Relaxed structures from a DFT study of interstitial F at the 1/2⟨110⟩ edge dislocation in Ni (Fm-3m)

They can include metastable forms and reference structures, such as a clean host or a free molecule. Learned potentials proposed many of the starting structures, and made any amorphous part.

The defect in the perfect supercell (FNi288, net moment 185.2 μB), relaxed in RPBE with the first 48 atoms held:
289
Lattice="20.1097 0 0 10.0548 18.4719 0 0 0 8.7077" pbc="T T T"
Ni 7.541 0 0
Ni 5.027 6.157 0
Ni 10.055 6.157 0
Ni 12.569 6.157 0
Ni 22.623 6.157 0
Ni 17.596 12.315 0
Ni 16.339 8.21 0.726
Ni 18.853 8.21 0.726
Ni 5.027 4.105 1.451
Ni 7.541 4.105 1.451
Ni 10.055 4.105 1.451
Ni 17.596 10.262 1.451
Ni 17.596 16.42 1.451
Ni 3.771 6.157 2.177
Ni 11.312 6.157 2.177
Ni 7.541 2.052 2.903
Ni 15.082 8.21 2.903
Ni 17.596 8.21 2.903
Ni 20.11 8.21 2.903
Ni 17.596 14.367 2.903
Ni 6.284 4.105 3.628
Ni 8.798 4.105 3.628
Ni 16.339 10.262 3.628
Ni 18.853 10.262 3.628
Ni 7.541 0 4.354
Ni 5.027 6.157 4.354
Ni 10.055 6.157 4.354
Ni 12.569 6.157 4.354
Ni 22.623 6.157 4.354
Ni 17.596 12.315 4.354
Ni 16.339 8.21 5.08
Ni 18.853 8.21 5.08
Ni 5.027 4.105 5.805
Ni 7.541 4.105 5.805
Ni 10.055 4.105 5.805
Ni 17.596 10.262 5.805
Ni 17.596 16.42 5.805
Ni 3.771 6.157 6.531
Ni 11.312 6.157 6.531
Ni 7.541 2.052 7.257
Ni 15.082 8.21 7.257
Ni 17.596 8.21 7.257
Ni 20.11 8.21 7.257
Ni 17.596 14.367 7.257
Ni 6.284 4.105 7.982
Ni 8.798 4.105 7.982
Ni 16.339 10.262 7.982
Ni 18.853 10.262 7.982
Ni 2.549 0.016 0.008
Ni 5.042 0.005 0.004
Ni 10.04 0.005 0.004
Ni 12.533 0.016 0.008
Ni 0.07 0.086 0.018
Ni 15.013 0.086 0.018
Ni 7.541 6.15 0.004
Ni 10.055 12.306 0.001
Ni 25.137 12.307 0.001
Ni 7.541 12.218 0.054
Ni 1.28 2.086 0.732
Ni 3.782 2.061 0.729
Ni 6.288 2.055 0.728
Ni 8.795 2.055 0.727
Ni 11.301 2.061 0.729
Ni 13.803 2.086 0.732
Ni 16.334 2.082 0.711
Ni 18.86 2.082 0.711
Ni 6.283 8.196 0.733
Ni 8.799 8.195 0.733
Ni 11.313 8.208 0.727
Ni 13.826 8.211 0.725
Ni 21.366 8.211 0.725
Ni 23.879 8.208 0.727
Ni 8.814 14.352 0.744
Ni 11.327 14.367 0.721
Ni 13.837 14.364 0.724
Ni 16.343 14.365 0.725
Ni 18.849 14.366 0.725
Ni 21.355 14.365 0.724
Ni 23.866 14.367 0.722
Ni 26.377 14.352 0.744
Ni 15.08 4.118 1.446
Ni 17.596 4.127 1.437
Ni 20.113 4.119 1.446
Ni 12.572 10.26 1.45
Ni 22.621 10.26 1.45
Ni 27.651 16.433 1.44
Ni 2.521 4.117 1.454
Ni 12.561 4.117 1.454
Ni 7.541 10.227 1.475
Ni 10.056 10.256 1.455
Ni 15.084 10.261 1.45
Ni 20.108 10.261 1.45
Ni 25.136 10.257 1.456
Ni 10.146 16.431 1.496
Ni 12.614 16.424 1.462
Ni 15.1 16.421 1.455
Ni 20.092 16.421 1.455
Ni 22.579 16.425 1.462
Ni 25.047 16.43 1.497
Ni 16.326 0.017 2.137
Ni 18.867 0.017 2.137
Ni 1.289 0.019 2.189
Ni 3.789 0.007 2.185
Ni 6.29 0.002 2.18
Ni 8.792 0.003 2.18
Ni 11.293 0.008 2.185
Ni 13.795 0.019 2.189
Ni 6.284 6.152 2.18
Ni 8.799 6.152 2.18
Ni 13.825 6.161 2.176
Ni 16.339 6.165 2.173
Ni 18.853 6.165 2.173
Ni 21.367 6.161 2.176
Ni 8.801 12.302 2.193
Ni 11.319 12.31 2.173
Ni 13.83 12.312 2.174
Ni 16.341 12.313 2.176
Ni 18.851 12.313 2.176
Ni 21.362 12.312 2.174
Ni 23.873 12.31 2.174
Ni 26.391 12.302 2.193
Ni 2.525 2.063 2.907
Ni 5.033 2.056 2.906
Ni 10.049 2.056 2.906
Ni 12.558 2.063 2.906
Ni 15.079 2.062 2.893
Ni 17.596 2.085 2.869
Ni 20.114 2.062 2.893
Ni 5.026 8.205 2.905
Ni 7.541 8.194 2.914
Ni 10.056 8.205 2.905
Ni 12.571 8.208 2.901
Ni 22.621 8.209 2.901
Ni 10.076 14.358 2.903
Ni 12.582 14.363 2.901
Ni 15.089 14.365 2.901
Ni 20.104 14.365 2.901
Ni 22.61 14.364 2.901
Ni 25.116 14.358 2.903
Ni 27.651 14.37 2.901
Ni 26.343 16.427 3.543
Ni 28.96 16.427 3.543
Ni 3.773 4.108 3.63
Ni 11.309 4.108 3.63
Ni 13.824 4.109 3.625
Ni 16.338 4.117 3.618
Ni 18.854 4.117 3.618
Ni 21.368 4.109 3.625
Ni 6.282 10.251 3.637
Ni 8.801 10.251 3.637
Ni 11.319 10.255 3.626
Ni 13.829 10.26 3.626
Ni 21.363 10.26 3.626
Ni 23.873 10.256 3.626
Ni 11.351 16.421 3.641
Ni 13.846 16.42 3.633
Ni 16.345 16.419 3.629
Ni 18.847 16.42 3.629
Ni 21.347 16.421 3.633
Ni 23.842 16.422 3.641
Ni 0.004 0.004 4.342
Ni 15.079 0.005 4.342
Ni 17.596 0.08 4.272
Ni 17.596 6.164 4.349
Ni 2.527 0.005 4.36
Ni 5.035 0.003 4.359
Ni 10.047 0.003 4.359
Ni 12.556 0.006 4.36
Ni 7.541 6.149 4.357
Ni 15.082 6.161 4.35
Ni 20.11 6.161 4.35
Ni 7.541 12.305 4.365
Ni 10.07 12.299 4.351
Ni 12.578 12.311 4.35
Ni 15.086 12.312 4.352
Ni 20.106 12.312 4.352
Ni 22.615 12.311 4.35
Ni 25.122 12.3 4.351
Ni 1.26 2.055 5.074
Ni 3.775 2.055 5.082
Ni 6.286 2.054 5.082
Ni 8.796 2.054 5.082
Ni 11.307 2.055 5.082
Ni 13.823 2.056 5.074
Ni 16.336 2.075 5.062
Ni 18.856 2.074 5.062
Ni 6.281 8.194 5.082
Ni 8.801 8.194 5.082
Ni 11.32 8.198 5.077
Ni 13.828 8.209 5.078
Ni 21.364 8.209 5.078
Ni 23.872 8.198 5.077
Ni 8.815 14.348 5.061
Ni 26.378 14.348 5.061
Ni 11.324 14.362 5.082
Ni 13.837 14.363 5.076
Ni 16.343 14.365 5.078
Ni 18.849 14.365 5.078
Ni 21.355 14.363 5.076
Ni 23.869 14.363 5.082
Ni 27.652 16.544 5.468
Ni 2.514 4.106 5.803
Ni 12.568 4.106 5.803
Ni 15.08 4.114 5.797
Ni 17.596 4.117 5.795
Ni 20.112 4.114 5.797
Ni 7.541 10.223 5.806
Ni 10.074 10.226 5.8
Ni 25.118 10.227 5.8
Ni 12.577 10.256 5.803
Ni 15.086 10.26 5.804
Ni 20.106 10.26 5.804
Ni 22.616 10.256 5.803
Ni 10.09 16.425 5.788
Ni 12.601 16.418 5.806
Ni 15.097 16.418 5.805
Ni 20.096 16.419 5.806
Ni 22.592 16.419 5.806
Ni 25.104 16.426 5.788
Ni 1.268 0.003 6.529
Ni 3.781 0.002 6.534
Ni 6.288 0.001 6.533
Ni 8.794 0.002 6.533
Ni 11.302 0.003 6.534
Ni 13.816 0.004 6.529
Ni 16.325 0.035 6.509
Ni 18.868 0.034 6.51
Ni 6.283 6.149 6.533
Ni 8.799 6.149 6.533
Ni 13.825 6.16 6.528
Ni 16.338 6.163 6.526
Ni 18.854 6.163 6.526
Ni 21.367 6.16 6.528
Ni 8.844 12.216 6.51
Ni 26.348 12.217 6.51
Ni 11.329 12.3 6.528
Ni 13.834 12.31 6.528
Ni 16.342 12.312 6.529
Ni 18.85 12.312 6.529
Ni 21.358 12.31 6.528
Ni 23.863 12.301 6.528
Ni 15.074 2.076 7.246
Ni 17.596 2.068 7.241
Ni 20.119 2.076 7.247
Ni 2.519 2.057 7.255
Ni 5.03 2.054 7.258
Ni 10.052 2.054 7.258
Ni 12.564 2.057 7.255
Ni 5.023 8.197 7.258
Ni 7.541 8.188 7.261
Ni 10.059 8.196 7.258
Ni 12.57 8.208 7.257
Ni 22.622 8.208 7.257
Ni 27.652 14.001 7.259
Ni 10.086 14.35 7.255
Ni 25.107 14.349 7.257
Ni 12.593 14.359 7.253
Ni 15.093 14.363 7.254
Ni 20.099 14.363 7.254
Ni 22.599 14.36 7.253
F 27.65 15.899 7.254
Ni 3.772 4.107 7.981
Ni 11.31 4.107 7.981
Ni 13.822 4.115 7.978
Ni 16.339 4.12 7.971
Ni 18.854 4.12 7.971
Ni 21.37 4.115 7.978
Ni 6.278 10.224 7.99
Ni 8.804 10.224 7.99
Ni 11.315 10.256 7.983
Ni 13.827 10.261 7.981
Ni 21.365 10.261 7.981
Ni 23.877 10.257 7.983
Ni 11.428 16.427 7.982
Ni 13.871 16.42 7.985
Ni 16.351 16.419 7.983
Ni 18.841 16.419 7.983
Ni 21.322 16.421 7.986
Ni 23.765 16.427 7.982
Ni 9.099 16.547 8.129
Ni 26.094 16.548 8.13
Ni 17.597 0.038 8.696
Ni 15.082 6.163 8.704
Ni 17.596 6.167 8.701
Ni 20.11 6.164 8.704
Ni 12.574 12.311 8.707
Ni 15.086 12.312 8.706
Ni 20.107 12.313 8.706
Ni 22.619 12.311 8.706
